Relaxed crystal structures

Ag3SiSe4 (I-42m), relaxed in r2SCAN+rVV10:
{"group": "I-42m", "cell": {"a": 5.848, "c": 11.513}, "sites": [["Ag", "2a", 0, 0, 0], ["Ag", "4d", 0, 0.5, 0.25], ["Si", "2b", 0, 0, 0.5], ["Se", "8i", 0.2249, 0.2249, 0.3855]]}

Ag3PbSe4 (I-42m), relaxed in r2SCAN+rVV10:
{"group": "I-42m", "cell": {"a": 6.011, "c": 12.123}, "sites": [["Ag", "2a", 0, 0, 0], ["Ag", "4d", 0, 0.5, 0.25], ["Pb", "2b", 0, 0, 0.5], ["Se", "8i", 0.2563, 0.2563, 0.3714]]}

Ag3SiS4 (I-42m), relaxed in r2SCAN+rVV10:
{"group": "I-42m", "cell": {"a": 5.576, "c": 10.998}, "sites": [["Ag", "2a", 0, 0, 0], ["Ag", "4d", 0, 0.5, 0.25], ["Si", "2b", 0, 0, 0.5], ["S", "8i", 0.2202, 0.2202, 0.3885]]}

Ag3GeS4 (I-42m), relaxed in r2SCAN+rVV10:
{"group": "I-42m", "cell": {"a": 5.633, "c": 11.091}, "sites": [["Ag", "2a", 0, 0, 0], ["Ag", "4d", 0, 0.5, 0.25], ["Ge", "2b", 0, 0, 0.5], ["S", "8i", 0.2282, 0.2282, 0.384]]}

Ag3PbS4 (I-42m), relaxed in r2SCAN+rVV10:
{"group": "I-42m", "cell": {"a": 5.767, "c": 11.6}, "sites": [["Ag", "2a", 0, 0, 0], ["Ag", "4d", 0, 0.5, 0.25], ["Pb", "2b", 0, 0, 0.5], ["S", "8i", 0.2539, 0.2539, 0.3726]]}

Ag3GeS4 (I-42m), relaxed in r2SCANh:
{"group": "I-42m", "cell": {"a": 5.664, "c": 11.142}, "sites": [["Ag", "2a", 0, 0, 0], ["Ag", "4d", 0, 0.5, 0.25], ["Ge", "2b", 0, 0, 0.5], ["S", "8i", 0.2265, 0.2265, 0.3851]]}
